Relaxed structures from a DFT study of these cases, among others:
- the reaction Al* + 3 F* + SiCl4(g) → Al vacancy + AlF2Cl(g) + SiFCl3(g) at a top Al atom (originally bonded to 4 F and 2 O) on amorphous AlOF
- gaseous AlF2Cl
- the reaction Al* + F* + SiCl4(g) → AlCl* + SiFCl3(g) at a top Al atom (originally bonded to 4 F and 2 O) on amorphous AlOF
- the reaction Al* + F* + HCl(g) → AlCl* + HF(g) at a top Al atom (originally bonded to 4 F and 2 O) on amorphous AlOF
- a top Al atom (originally bonded to 4 F and 2 O) carrying 1 Cl (the surface has 1 F fewer) on amorphous AlOF
- the vacancy left by removing a top Al atom (originally bonded to 4 F and 2 O) and 3 F on amorphous AlOF
- the reaction AlCl* + 2 F* → Al vacancy + AlF2Cl(g) at a top Al atom (originally bonded to 4 F and 2 O) on amorphous AlOF
- the reaction Al* + 3 F* → Al vacancy + AlF3(g) at a top Al atom (originally bonded to 4 F and 2 O) on amorphous AlOF

They can include metastable forms and reference structures, such as a clean host or a free molecule. Learned potentials proposed many of the starting structures, and made any amorphous part.

A slab (36 Al, 36 F and 36 O atoms), relaxed in r2SCAN+rVV10 with the first 50 atoms held:
108
Lattice="11.8 0 0 0 11.8 0 0 0 30" pbc="T T F"
F 10.697 7.894 6
F 9.956 0.698 6.312
F 0.081 10.541 6.388
F 7.578 2.884 6.626
F 10.168 3.12 6.922
Al 11.182 9.065 7.038
F 0.736 4.896 7.112
F 4.406 11.67 7.09
F 0.494 1.266 7.216
F 5.581 4.692 7.21
Al 8.903 1.732 7.39
Al 10.992 11.716 7.613
F 3.149 5.864 7.743
O 7.801 0.434 7.751
O 10.007 10.14 7.834
Al 11.315 3.894 7.93
F 7.989 8.231 7.868
F 2.638 10.022 7.952
Al 6.657 3.512 8.078
O 0.449 8.503 8.326
O 5.63 2.116 8.474
Al 1.987 4.706 8.517
Al 3.735 11.307 8.586
O 10.121 1.186 8.706
Al 4.669 5.369 8.722
Al 6.506 0.613 8.793
F 8.25 3.054 8.789
O 0.904 3.211 8.783
F 10.396 4.955 8.819
Al 1.187 1.349 8.881
O 0.516 11.398 8.9
O 2.969 1.115 9.017
O 3.532 3.892 8.958
O 5.281 7.063 9.12
Al 8.951 9.459 9.069
Al 6.886 7.761 9.151
Al 1.305 9.852 9.228
F 1.041 6.029 9.378
O 5.343 11.234 9.398
Al 4.187 2.355 9.492
O 6.14 4.533 9.494
Al 11.675 7.544 9.806
O 9.956 8.141 9.762
O 7.263 9.385 9.835
O 7.86 6.577 10.014
F 2.766 10.49 10.148
Al 9.255 0.782 10.188
F 3.42 5.972 10.242
F 9.342 10.8 10.253
O 7.462 0.971 10.381
F 0.8 1.444 10.612
O 0.752 8.884 10.708
Al 5.929 10.291 10.817
Al 6.999 5.257 10.9
Al 4.44 7.226 10.893
O 4.89 8.91 11.006
O 4.965 2.037 11.077
Al 9.28 7.047 11.059
O 11.006 6.38 11.154
Al 6.716 2.129 11.53
F 2.433 3.43 11.523
O 10.044 1.216 11.622
O 7.484 3.699 11.727
O 5.583 6.07 11.686
F 0 3.496 11.752
O 4.722 11.151 12.004
F 2.666 1.088 12.156
Al 1.146 2.146 12.163
Al 11.646 5.181 12.249
O 3.223 7.785 12.227
O 8.255 5.948 12.298
Al 3.754 9.602 12.291
O 9.201 8.202 12.434
Al 0.651 9.355 12.388
F 6.958 9.903 12.392
Al 4.534 1.046 12.611
O 2.116 10.245 12.843
Al 10.596 0.242 12.894
O 1.442 5.414 12.935
O 10.984 10.237 12.879
O 6.377 1.268 13.064
Al 2.85 4.145 13.122
O 0.455 0.833 13.206
F 10.291 4.727 13.228
Al 8.335 4.419 13.279
F 0.708 7.866 13.256
Al 9.294 9.734 13.34
F 4.109 2.881 13.356
Al 5.456 5.996 13.431
Al 2.393 6.854 13.484
O 8.991 11.512 13.64
F 1.649 2.982 13.744
O 3.79 5.531 13.682
Al 8.193 7.259 13.663
F 6.548 4.731 13.945
O 6.374 7.437 13.877
F 4.695 9.356 13.867
Al 1.905 11.706 13.857
F 8.614 2.92 14.004
Al 6.463 9.252 14.037
F 3.596 0.449 14.151
Al 7.504 0.566 14.249
O 8.201 8.93 14.499
F 8.651 5.916 14.682
F 6.506 10.902 14.69
F 2.509 7.462 15.023
F 1.381 11.259 15.354
F 7.647 1.18 15.763

A slab (36 Al, 1 Cl, 35 F and 36 O atoms), relaxed in r2SCAN+rVV10 with the first 50 atoms held:
108
Lattice="11.8 0 0 0 11.8 0 0 0 30" pbc="T T F"
F 10.697 7.894 6
F 9.956 0.698 6.312
F 0.081 10.541 6.388
F 7.578 2.884 6.626
F 10.168 3.12 6.922
Al 11.182 9.065 7.038
F 0.736 4.896 7.112
F 4.406 11.67 7.09
F 0.494 1.266 7.216
F 5.581 4.692 7.21
Al 8.903 1.732 7.39
Al 10.992 11.716 7.613
F 3.149 5.864 7.743
O 7.801 0.434 7.751
O 10.007 10.14 7.834
Al 11.315 3.894 7.93
F 7.989 8.231 7.868
F 2.638 10.022 7.952
Al 6.657 3.512 8.078
O 0.449 8.503 8.326
O 5.63 2.116 8.474
Al 1.987 4.706 8.517
Al 3.735 11.307 8.586
O 10.121 1.186 8.706
Al 4.669 5.369 8.722
Al 6.506 0.613 8.793
F 8.25 3.054 8.789
O 0.904 3.211 8.783
F 10.396 4.955 8.819
Al 1.187 1.349 8.881
O 0.516 11.398 8.9
O 2.969 1.115 9.017
O 3.532 3.892 8.958
O 5.281 7.063 9.12
Al 8.951 9.459 9.069
Al 6.886 7.761 9.151
Al 1.305 9.852 9.228
F 1.041 6.029 9.378
O 5.343 11.234 9.398
Al 4.187 2.355 9.492
O 6.14 4.533 9.494
Al 11.675 7.544 9.806
O 9.956 8.141 9.762
O 7.263 9.385 9.835
O 7.86 6.577 10.014
F 2.766 10.49 10.148
Al 9.255 0.782 10.188
F 3.42 5.972 10.242
F 9.342 10.8 10.253
O 7.462 0.971 10.381
F 0.816 1.429 10.61
O 0.749 8.886 10.707
Al 5.929 10.295 10.818
Al 6.988 5.268 10.893
Al 4.434 7.233 10.894
O 4.888 8.916 11.005
O 4.961 2.046 11.072
Al 9.277 7.06 11.072
O 10.998 6.384 11.165
Al 6.706 2.131 11.513
F 2.472 3.447 11.519
O 10.061 1.239 11.604
F 0.06 3.499 11.682
O 7.491 3.702 11.684
O 5.588 6.084 11.687
O 4.715 11.16 11.999
F 2.687 1.102 12.134
Al 1.179 2.148 12.149
Al 11.647 5.158 12.223
O 3.214 7.795 12.22
Al 3.746 9.613 12.285
O 8.268 5.954 12.366
O 9.179 8.241 12.418
Al 0.641 9.365 12.386
F 6.957 9.939 12.372
Al 4.532 1.053 12.61
O 2.108 10.254 12.841
Al 10.607 0.27 12.883
O 1.431 5.417 12.937
O 10.978 10.262 12.863
O 6.363 1.296 13.053
Al 2.862 4.158 13.121
F 10.252 4.558 13.095
O 0.47 0.848 13.202
Al 8.34 4.332 13.215
F 0.701 7.879 13.255
Al 9.279 9.784 13.317
F 4.114 2.892 13.366
Al 5.473 6.017 13.436
Al 2.384 6.863 13.479
O 9 11.566 13.627
F 1.653 2.994 13.729
O 3.798 5.549 13.671
Al 8.202 7.317 13.683
F 8.54 2.778 13.908
F 6.558 4.725 13.919
O 6.377 7.473 13.876
F 4.686 9.379 13.864
Al 1.893 11.7 13.872
Al 6.456 9.307 14.03
F 3.574 0.458 14.152
Al 7.529 0.654 14.241
O 8.187 9.007 14.481
F 6.502 10.967 14.652
F 2.502 7.466 15.02
Cl 8.922 5.909 15.203
F 1.352 11.247 15.361
F 7.633 1.201 15.787

A slab (36 Al, 1 Cl, 35 F and 36 O atoms), relaxed in r2SCAN+rVV10 with the first 50 atoms held:
108
Lattice="11.8 0 0 0 11.8 0 0 0 30" pbc="T T F"
F 10.697 7.894 6
F 9.956 0.698 6.312
F 0.081 10.541 6.388
F 7.578 2.884 6.626
F 10.168 3.12 6.922
Al 11.182 9.065 7.038
F 0.736 4.896 7.112
F 4.406 11.67 7.09
F 0.494 1.266 7.216
F 5.581 4.692 7.21
Al 8.903 1.732 7.39
Al 10.992 11.716 7.613
F 3.149 5.864 7.743
O 7.801 0.434 7.751
O 10.007 10.14 7.834
Al 11.315 3.894 7.93
F 7.989 8.231 7.868
F 2.638 10.022 7.952
Al 6.657 3.512 8.078
O 0.449 8.503 8.326
O 5.63 2.116 8.474
Al 1.987 4.706 8.517
Al 3.735 11.307 8.586
O 10.121 1.186 8.706
Al 4.669 5.369 8.722
Al 6.506 0.613 8.793
F 8.25 3.054 8.789
O 0.904 3.211 8.783
F 10.396 4.955 8.819
Al 1.187 1.349 8.881
O 0.516 11.398 8.9
O 2.969 1.115 9.017
O 3.532 3.892 8.958
O 5.281 7.063 9.12
Al 8.951 9.459 9.069
Al 6.886 7.761 9.151
Al 1.305 9.852 9.228
F 1.041 6.029 9.378
O 5.343 11.234 9.398
Al 4.187 2.355 9.492
O 6.14 4.533 9.494
Al 11.675 7.544 9.806
O 9.956 8.141 9.762
O 7.263 9.385 9.835
O 7.86 6.577 10.014
F 2.766 10.49 10.148
Al 9.255 0.782 10.188
F 3.42 5.972 10.242
F 9.342 10.8 10.253
O 7.462 0.971 10.381
F 0.79 1.453 10.611
O 0.743 8.891 10.708
Al 5.925 10.287 10.816
Al 6.999 5.254 10.903
Al 4.437 7.226 10.89
O 4.878 8.911 10.992
O 4.969 2.038 11.081
O 11.007 6.388 11.136
Al 9.281 7.057 11.056
Al 6.72 2.117 11.549
F 2.417 3.43 11.52
O 10.036 1.204 11.626
O 5.577 6.059 11.684
F 11.775 3.503 11.775
O 7.501 3.692 11.77
O 4.714 11.15 12.001
F 2.655 1.092 12.156
Al 1.13 2.147 12.169
Al 11.665 5.204 12.23
O 3.212 7.783 12.212
O 8.238 5.968 12.291
Al 3.736 9.603 12.274
O 9.206 8.205 12.438
Al 0.632 9.363 12.389
F 6.944 9.875 12.376
Al 4.526 1.041 12.615
O 2.102 10.249 12.835
Al 10.568 0.254 12.925
O 1.454 5.422 12.918
O 10.97 10.246 12.894
O 6.366 1.265 13.085
Al 2.845 4.146 13.118
O 0.441 0.837 13.215
F 10.311 4.853 13.229
F 0.698 7.868 13.249
Al 8.343 4.482 13.294
F 4.102 2.886 13.353
Al 5.447 5.987 13.429
Al 9.283 9.734 13.353
Al 2.393 6.861 13.478
F 1.64 2.991 13.745
O 3.786 5.53 13.687
Al 8.18 7.278 13.657
O 8.964 11.494 13.67
F 4.662 9.323 13.844
O 6.361 7.426 13.871
Al 1.891 11.704 13.858
F 6.55 4.728 13.951
Al 6.431 9.235 14.019
F 3.582 0.448 14.151
Al 7.468 0.544 14.306
Cl 8.943 2.716 14.403
O 8.175 8.927 14.495
F 6.437 10.868 14.643
F 8.629 5.929 14.678
F 2.5 7.467 15.018
F 1.367 11.248 15.353
F 7.416 0.951 15.907

A slab (36 Al, 1 Cl, 35 F and 36 O atoms), relaxed in r2SCAN+rVV10 with the first 50 atoms held:
108
Lattice="11.8 0 0 0 11.8 0 0 0 30" pbc="T T F"
F 10.697 7.894 6
F 9.956 0.698 6.312
F 0.081 10.541 6.388
F 7.578 2.884 6.626
F 10.168 3.12 6.922
Al 11.182 9.065 7.038
F 0.736 4.896 7.112
F 4.406 11.67 7.09
F 0.494 1.266 7.216
F 5.581 4.692 7.21
Al 8.903 1.732 7.39
Al 10.992 11.716 7.613
F 3.149 5.864 7.743
O 7.801 0.434 7.751
O 10.007 10.14 7.834
Al 11.315 3.894 7.93
F 7.989 8.231 7.868
F 2.638 10.022 7.952
Al 6.657 3.512 8.078
O 0.449 8.503 8.326
O 5.63 2.116 8.474
Al 1.987 4.706 8.517
Al 3.735 11.307 8.586
O 10.121 1.186 8.706
Al 4.669 5.369 8.722
Al 6.506 0.613 8.793
F 8.25 3.054 8.789
O 0.904 3.211 8.783
F 10.396 4.955 8.819
Al 1.187 1.349 8.881
O 0.516 11.398 8.9
O 2.969 1.115 9.017
O 3.532 3.892 8.958
O 5.281 7.063 9.12
Al 8.951 9.459 9.069
Al 6.886 7.761 9.151
Al 1.305 9.852 9.228
F 1.041 6.029 9.378
O 5.343 11.234 9.398
Al 4.187 2.355 9.492
O 6.14 4.533 9.494
Al 11.675 7.544 9.806
O 9.956 8.141 9.762
O 7.263 9.385 9.835
O 7.86 6.577 10.014
F 2.766 10.49 10.148
Al 9.255 0.782 10.188
F 3.42 5.972 10.242
F 9.342 10.8 10.253
O 7.462 0.971 10.381
F 0.817 1.456 10.612
O 0.753 8.883 10.706
Al 5.932 10.297 10.818
Al 6.987 5.272 10.903
Al 4.438 7.229 10.905
O 4.9 8.911 11.015
O 4.952 2.049 11.071
Al 9.274 7.059 11.07
O 10.996 6.382 11.17
Al 6.693 2.12 11.501
F 2.439 3.471 11.527
O 10.088 1.239 11.582
F 0.016 3.52 11.733
O 7.496 3.681 11.652
O 5.588 6.07 11.72
O 4.711 11.168 11.993
F 2.68 1.119 12.139
Al 1.166 2.167 12.159
O 3.219 7.804 12.225
Al 11.653 5.193 12.261
Al 3.755 9.619 12.291
O 8.284 5.903 12.36
O 9.159 8.243 12.396
Al 0.649 9.374 12.382
F 6.962 9.976 12.365
Al 4.524 1.058 12.611
O 2.114 10.263 12.841
O 10.986 10.268 12.848
Al 10.61 0.279 12.876
O 6.361 1.303 13.045
O 1.432 5.441 12.956
Al 2.852 4.18 13.131
Al 8.476 4.24 13.093
O 0.469 0.859 13.207
F 10.294 4.646 13.233
F 0.704 7.89 13.256
Al 9.289 9.783 13.296
F 4.099 2.909 13.356
Al 5.45 6.07 13.478
Al 2.382 6.89 13.493
O 9.006 11.565 13.6
F 8.764 2.665 13.718
F 1.646 3.011 13.74
O 3.776 5.581 13.682
Al 8.244 7.318 13.706
O 6.408 7.5 13.865
F 4.71 9.393 13.862
Al 1.894 11.711 13.871
Al 6.485 9.327 14.024
F 3.579 0.469 14.15
Al 7.543 0.65 14.208
Cl 6.618 4.493 14.525
O 8.204 9.038 14.472
F 6.518 10.99 14.66
F 9.05 6.355 14.812
F 2.522 7.528 15.018
F 1.362 11.259 15.362
F 7.653 1.311 15.708

A slab (36 Al, 1 Cl, 35 F and 36 O atoms), relaxed in r2SCAN+rVV10 with the first 50 atoms held:
108
Lattice="11.8 0 0 0 11.8 0 0 0 30" pbc="T T F"
F 10.697 7.894 6
F 9.956 0.698 6.312
F 0.081 10.541 6.388
F 7.578 2.884 6.626
F 10.168 3.12 6.922
Al 11.182 9.065 7.038
F 0.736 4.896 7.112
F 4.406 11.67 7.09
F 0.494 1.266 7.216
F 5.581 4.692 7.21
Al 8.903 1.732 7.39
Al 10.992 11.716 7.613
F 3.149 5.864 7.743
O 7.801 0.434 7.751
O 10.007 10.14 7.834
Al 11.315 3.894 7.93
F 7.989 8.231 7.868
F 2.638 10.022 7.952
Al 6.657 3.512 8.078
O 0.449 8.503 8.326
O 5.63 2.116 8.474
Al 1.987 4.706 8.517
Al 3.735 11.307 8.586
O 10.121 1.186 8.706
Al 4.669 5.369 8.722
Al 6.506 0.613 8.793
F 8.25 3.054 8.789
O 0.904 3.211 8.783
F 10.396 4.955 8.819
Al 1.187 1.349 8.881
O 0.516 11.398 8.9
O 2.969 1.115 9.017
O 3.532 3.892 8.958
O 5.281 7.063 9.12
Al 8.951 9.459 9.069
Al 6.886 7.761 9.151
Al 1.305 9.852 9.228
F 1.041 6.029 9.378
O 5.343 11.234 9.398
Al 4.187 2.355 9.492
O 6.14 4.533 9.494
Al 11.675 7.544 9.806
O 9.956 8.141 9.762
O 7.263 9.385 9.835
O 7.86 6.577 10.014
F 2.766 10.49 10.148
Al 9.255 0.782 10.188
F 3.42 5.972 10.242
F 9.342 10.8 10.253
O 7.462 0.971 10.381
F 0.808 1.453 10.612
O 0.752 8.882 10.708
Al 5.93 10.297 10.815
Al 6.988 5.267 10.884
Al 4.444 7.233 10.895
O 4.894 8.916 10.996
O 4.94 2.029 11.068
Al 9.28 7.052 11.083
O 11.004 6.386 11.176
Al 6.675 2.102 11.506
F 2.477 3.433 11.504
O 10.055 1.257 11.601
F 0.042 3.567 11.666
O 7.426 3.685 11.686
O 5.595 6.073 11.693
O 4.704 11.161 11.985
Al 1.158 2.188 12.149
F 2.663 1.102 12.161
Al 11.745 5.231 12.25
O 3.247 7.803 12.232
Al 3.75 9.619 12.283
O 8.307 5.895 12.375
O 9.167 8.228 12.428
Al 0.641 9.364 12.389
F 6.963 9.972 12.36
Al 4.52 1.04 12.616
O 2.105 10.262 12.83
Al 10.603 0.281 12.879
O 1.558 5.457 12.857
O 10.973 10.268 12.85
O 6.336 1.282 13.047
Al 2.909 4.174 13.098
O 0.455 0.881 13.199
Al 8.203 4.281 13.22
F 0.721 7.875 13.256
Al 9.27 9.796 13.309
F 4.135 2.9 13.353
Al 5.49 6.052 13.446
Al 2.446 6.879 13.5
O 9 11.585 13.62
F 1.668 3.039 13.713
O 3.844 5.551 13.716
Al 8.194 7.33 13.716
O 6.367 7.518 13.833
Al 1.893 11.726 13.843
F 8.381 2.696 13.894
Cl 10.504 4.57 13.93
F 4.684 9.411 13.866
F 6.584 4.758 13.983
Al 6.458 9.344 14.023
F 3.583 0.46 14.153
Al 7.535 0.695 14.242
O 8.181 9.039 14.477
F 6.5 10.998 14.644
F 8.58 6.255 14.946
F 2.529 7.49 15.036
F 1.346 11.268 15.329
F 7.626 1.185 15.811

A slab (36 Al, 1 Cl, 35 F and 36 O atoms), relaxed in r2SCAN+rVV10 with the first 50 atoms held:
108
Lattice="11.8 0 0 0 11.8 0 0 0 30" pbc="T T F"
F 10.697 7.894 6
F 9.956 0.698 6.312
F 0.081 10.541 6.388
F 7.578 2.884 6.626
F 10.168 3.12 6.922
Al 11.182 9.065 7.038
F 0.736 4.896 7.112
F 4.406 11.67 7.09
F 0.494 1.266 7.216
F 5.581 4.692 7.21
Al 8.903 1.732 7.39
Al 10.992 11.716 7.613
F 3.149 5.864 7.743
O 7.801 0.434 7.751
O 10.007 10.14 7.834
Al 11.315 3.894 7.93
F 7.989 8.231 7.868
F 2.638 10.022 7.952
Al 6.657 3.512 8.078
O 0.449 8.503 8.326
O 5.63 2.116 8.474
Al 1.987 4.706 8.517
Al 3.735 11.307 8.586
O 10.121 1.186 8.706
Al 4.669 5.369 8.722
Al 6.506 0.613 8.793
F 8.25 3.054 8.789
O 0.904 3.211 8.783
F 10.396 4.955 8.819
Al 1.187 1.349 8.881
O 0.516 11.398 8.9
O 2.969 1.115 9.017
O 3.532 3.892 8.958
O 5.281 7.063 9.12
Al 8.951 9.459 9.069
Al 6.886 7.761 9.151
Al 1.305 9.852 9.228
F 1.041 6.029 9.378
O 5.343 11.234 9.398
Al 4.187 2.355 9.492
O 6.14 4.533 9.494
Al 11.675 7.544 9.806
O 9.956 8.141 9.762
O 7.263 9.385 9.835
O 7.86 6.577 10.014
F 2.766 10.49 10.148
Al 9.255 0.782 10.188
F 3.42 5.972 10.242
F 9.342 10.8 10.253
O 7.462 0.971 10.381
F 0.777 1.414 10.598
O 0.738 8.885 10.708
Al 6.995 5.265 10.896
Al 4.463 7.227 10.929
Al 6 10.333 10.86
O 4.941 2.054 11.071
Al 9.245 7.099 11.078
O 5.027 8.89 11.142
O 10.949 6.385 11.19
Al 6.684 2.143 11.459
F 2.415 3.421 11.514
O 10.027 1.238 11.629
F 0.016 3.469 11.69
O 7.525 3.681 11.688
O 5.572 6.018 11.719
O 4.741 11.156 12.039
F 2.675 1.085 12.116
Al 1.145 2.099 12.142
F 7.362 10.479 12.11
Al 11.585 5.129 12.216
O 3.24 7.783 12.233
O 8.19 5.958 12.369
O 8.977 8.284 12.39
Al 0.55 9.391 12.383
Al 3.802 9.593 12.357
Al 4.523 1.055 12.619
O 10.81 10.233 12.759
Al 10.595 0.214 12.874
O 1.362 5.401 12.934
O 2.089 10.215 12.854
O 6.373 1.36 13.031
Al 2.771 4.119 13.118
F 10.165 4.477 13.067
Al 8.827 9.945 13.112
O 0.46 0.785 13.186
Al 8.306 4.362 13.224
F 0.685 7.883 13.229
F 4.058 2.867 13.361
Al 5.402 5.816 13.457
Al 2.335 6.859 13.452
Al 8.027 7.368 13.628
F 1.583 2.954 13.728
O 3.716 5.478 13.671
O 9.006 11.704 13.718
F 6.535 4.541 13.913
Al 1.886 11.659 13.883
F 8.476 2.741 14.034
F 4.75 9.411 13.951
F 3.559 0.448 14.148
Al 7.72 1.07 14.133
O 6.251 7.183 14.105
O 7.801 9.098 14.355
Al 6.126 8.792 14.861
F 2.509 7.461 14.988
Cl 8.908 5.965 15.133
F 1.34 11.251 15.38
F 7.192 0.832 15.667
F 5.774 8.957 16.444

A slab (36 Al, 1 Cl, 35 F and 36 O atoms), relaxed in r2SCAN+rVV10 with the first 50 atoms held:
108
Lattice="11.8 0 0 0 11.8 0 0 0 30" pbc="T T F"
F 10.697 7.894 6
F 9.956 0.698 6.312
F 0.081 10.541 6.388
F 7.578 2.884 6.626
F 10.168 3.12 6.922
Al 11.182 9.065 7.038
F 0.736 4.896 7.112
F 4.406 11.67 7.09
F 0.494 1.266 7.216
F 5.581 4.692 7.21
Al 8.903 1.732 7.39
Al 10.992 11.716 7.613
F 3.149 5.864 7.743
O 7.801 0.434 7.751
O 10.007 10.14 7.834
Al 11.315 3.894 7.93
F 7.989 8.231 7.868
F 2.638 10.022 7.952
Al 6.657 3.512 8.078
O 0.449 8.503 8.326
O 5.63 2.116 8.474
Al 1.987 4.706 8.517
Al 3.735 11.307 8.586
O 10.121 1.186 8.706
Al 4.669 5.369 8.722
Al 6.506 0.613 8.793
F 8.25 3.054 8.789
O 0.904 3.211 8.783
F 10.396 4.955 8.819
Al 1.187 1.349 8.881
O 0.516 11.398 8.9
O 2.969 1.115 9.017
O 3.532 3.892 8.958
O 5.281 7.063 9.12
Al 8.951 9.459 9.069
Al 6.886 7.761 9.151
Al 1.305 9.852 9.228
F 1.041 6.029 9.378
O 5.343 11.234 9.398
Al 4.187 2.355 9.492
O 6.14 4.533 9.494
Al 11.675 7.544 9.806
O 9.956 8.141 9.762
O 7.263 9.385 9.835
O 7.86 6.577 10.014
F 2.766 10.49 10.148
Al 9.255 0.782 10.188
F 3.42 5.972 10.242
F 9.342 10.8 10.253
O 7.462 0.971 10.381
F 0.752 1.442 10.6
O 0.763 8.868 10.702
Al 6.989 5.266 10.919
Al 4.459 7.232 10.922
Al 6.002 10.324 10.861
O 4.946 2.063 11.062
Al 9.256 7.057 11.051
O 5.021 8.89 11.137
O 10.963 6.362 11.177
Al 6.686 2.15 11.479
F 2.383 3.445 11.518
O 10.007 1.207 11.649
O 5.561 6.038 11.721
F 11.762 3.457 11.78
O 7.503 3.681 11.784
O 4.739 11.154 12.026
F 2.676 1.1 12.061
Al 1.146 2.108 12.152
F 7.361 10.406 12.188
Al 11.576 5.139 12.261
O 8.178 5.958 12.3
O 3.256 7.78 12.265
O 9.056 8.21 12.379
Al 0.606 9.364 12.373
Al 3.836 9.584 12.393
Al 4.48 1.052 12.573
O 10.875 10.205 12.748
Al 10.614 0.191 12.876
O 2.113 10.206 12.874
O 6.319 1.311 13.013
O 1.365 5.399 12.958
Al 2.785 4.134 13.125
Al 8.996 9.818 13.127
O 0.473 0.776 13.191
F 10.164 4.601 13.199
F 0.686 7.864 13.227
F 4.062 2.875 13.34
Al 8.256 4.487 13.325
Al 5.381 5.97 13.472
Al 2.339 6.853 13.48
Al 8.053 7.319 13.628
F 1.611 2.945 13.74
O 3.717 5.506 13.693
O 9.058 11.559 13.724
Al 1.87 11.635 13.909
Al 7.515 0.541 14.006
F 6.481 4.675 13.954
O 6.28 7.348 14.043
F 4.781 9.449 13.961
F 3.521 0.468 14.129
O 8.062 8.985 14.429
F 8.594 5.922 14.636
Cl 8.495 2.589 14.706
Al 6.307 9.05 14.833
F 6.629 11.161 14.879
F 2.453 7.457 15.02
F 1.317 11.232 15.405
F 5.926 8.958 16.424

A slab (36 Al, 1 Cl, 35 F and 36 O atoms), relaxed in r2SCAN+rVV10 with the first 50 atoms held:
108
Lattice="11.8 0 0 0 11.8 0 0 0 30" pbc="T T F"
F 10.697 7.894 6
F 9.956 0.698 6.312
F 0.081 10.541 6.388
F 7.578 2.884 6.626
F 10.168 3.12 6.922
Al 11.182 9.065 7.038
F 0.736 4.896 7.112
F 4.406 11.67 7.09
F 0.494 1.266 7.216
F 5.581 4.692 7.21
Al 8.903 1.732 7.39
Al 10.992 11.716 7.613
F 3.149 5.864 7.743
O 7.801 0.434 7.751
O 10.007 10.14 7.834
Al 11.315 3.894 7.93
F 7.989 8.231 7.868
F 2.638 10.022 7.952
Al 6.657 3.512 8.078
O 0.449 8.503 8.326
O 5.63 2.116 8.474
Al 1.987 4.706 8.517
Al 3.735 11.307 8.586
O 10.121 1.186 8.706
Al 4.669 5.369 8.722
Al 6.506 0.613 8.793
F 8.25 3.054 8.789
O 0.904 3.211 8.783
F 10.396 4.955 8.819
Al 1.187 1.349 8.881
O 0.516 11.398 8.9
O 2.969 1.115 9.017
O 3.532 3.892 8.958
O 5.281 7.063 9.12
Al 8.951 9.459 9.069
Al 6.886 7.761 9.151
Al 1.305 9.852 9.228
F 1.041 6.029 9.378
O 5.343 11.234 9.398
Al 4.187 2.355 9.492
O 6.14 4.533 9.494
Al 11.675 7.544 9.806
O 9.956 8.141 9.762
O 7.263 9.385 9.835
O 7.86 6.577 10.014
F 2.766 10.49 10.148
Al 9.255 0.782 10.188
F 3.42 5.972 10.242
F 9.342 10.8 10.253
O 7.462 0.971 10.381
F 0.75 1.435 10.599
O 0.774 8.866 10.708
Al 5.943 10.309 10.82
Al 7.007 5.247 10.916
Al 4.469 7.207 10.929
O 4.949 2.045 11.06
O 11.002 6.37 11.147
Al 9.278 7.037 11.052
O 5.022 8.865 11.143
Al 6.689 2.147 11.496
F 2.413 3.409 11.507
O 10.02 1.133 11.66
O 5.578 6.02 11.718
F 11.783 3.453 11.77
O 7.51 3.672 11.752
O 4.708 11.125 12.039
F 2.671 1.073 12.055
Al 1.145 2.091 12.156
Al 11.646 5.154 12.226
F 7.191 10.543 12.184
O 8.223 5.927 12.291
O 3.264 7.75 12.27
O 9.157 8.172 12.433
Al 0.727 9.293 12.4
Al 3.868 9.538 12.441
Al 4.462 1.038 12.567
Al 10.627 0.145 12.901
O 1.437 5.371 12.923
O 11.052 10.137 12.933
O 2.175 10.173 12.913
O 6.324 1.237 12.999
Al 2.825 4.1 13.111
O 0.483 0.752 13.194
F 10.276 4.733 13.194
F 0.728 7.792 13.242
F 4.091 2.834 13.332
Al 8.336 4.428 13.329
Al 9.379 9.597 13.438
Al 5.434 5.919 13.47
Al 2.4 6.799 13.499
Al 7.356 11.752 13.52
Al 8.114 7.233 13.642
F 1.639 2.924 13.731
O 3.767 5.463 13.702
O 9.067 11.364 13.679
F 6.525 4.638 13.941
Al 1.875 11.612 13.925
O 6.344 7.308 14.011
F 4.785 9.314 13.981
F 3.516 0.46 14.138
Cl 8.751 2.64 14.501
O 8.194 8.843 14.543
F 8.634 5.875 14.65
F 6.568 10.838 14.746
Al 6.364 8.942 14.87
F 2.491 7.413 15.035
F 1.31 11.195 15.412
F 5.965 8.789 16.451
